Relaxed structures: Mo0.25W0.75S2 on PtSeS

In the stack, the two sheets are strained by up to about 3% to share a cell.

The stack (Mo4Pt13S45Se13W12), relaxed in r2SCAN+rVV10:
87
Lattice="12.851 0 0 -6.4255 11.1293 0 0 0 23.0673" pbc="T T F"
Se 1.978 0.569 6.976
Se 11.368 1.428 6.976
Se 7.908 2.285 6.974
Se 4.451 3.139 6.974
Se 0.991 3.996 6.976
Se -2.472 4.852 6.975
Se 6.919 5.707 6.973
Se 3.462 6.563 6.975
Se 0.001 7.42 6.976
Se -3.46 8.273 6.976
Se 5.93 9.13 6.975
Se 2.47 9.989 6.976
Se -0.989 10.844 6.976
Pt 9.39 0.858 8.355
Pt 5.933 1.712 8.357
Pt 2.474 2.567 8.354
Pt -0.987 3.426 8.354
Pt 8.402 4.283 8.355
Pt 4.943 5.135 8.355
Pt 1.485 5.994 8.356
Pt -1.976 6.849 8.357
Pt 7.412 7.704 8.355
Pt 3.952 8.561 8.356
Pt 0.493 9.417 8.359
Pt -2.965 10.271 8.356
Pt 6.425 11.128 8.354
S 7.411 0.288 9.602
S 3.957 1.135 9.598
S 0.498 1.997 9.588
S 9.884 2.862 9.595
S 6.427 3.711 9.603
S 2.972 4.565 9.598
S -0.488 5.426 9.597
S 8.897 6.278 9.602
S 5.434 7.133 9.602
S 1.977 7.992 9.603
S -1.482 8.844 9.603
S -4.946 9.695 9.595
S 4.442 10.561 9.594
S 0.307 2.028 12.97
S 3.517 2.03 12.963
S 6.735 2.026 12.952
S 9.947 2.016 12.966
S -1.299 4.801 12.959
S 1.908 4.807 12.96
S 5.13 4.807 12.951
S 8.34 4.802 12.954
S -2.902 7.594 12.952
S 0.306 7.588 12.955
S 3.524 7.592 12.952
S 6.738 7.591 12.957
S -4.502 10.377 12.963
S -1.297 10.374 12.955
S 1.923 10.367 12.953
S 5.134 10.37 12.966
Mo 0.313 0.171 14.514
W 3.524 0.165 14.507
Mo 6.738 0.17 14.504
W 9.949 0.159 14.508
W -1.293 2.954 14.511
W 1.908 2.958 14.511
W 5.135 2.957 14.503
W 8.334 2.954 14.505
Mo -2.904 5.735 14.505
W 0.306 5.727 14.506
Mo 3.523 5.735 14.504
W 6.735 5.727 14.502
W -4.502 8.521 14.505
W -1.304 8.521 14.503
W 1.922 8.519 14.503
W 5.124 8.519 14.506
S 0.308 7.589 16.05
S 0.31 2.029 16.061
S 3.522 2.025 16.053
S 6.735 2.029 16.053
S 9.944 2.023 16.054
S -1.294 4.807 16.056
S 1.914 4.809 16.055
S 5.133 4.806 16.053
S 8.339 4.807 16.053
S -2.902 7.593 16.054
S 3.523 7.593 16.054
S 6.734 7.587 16.05
S -4.503 10.37 16.058
S -1.297 10.371 16.053
S 1.919 10.369 16.054
S 5.127 10.37 16.058
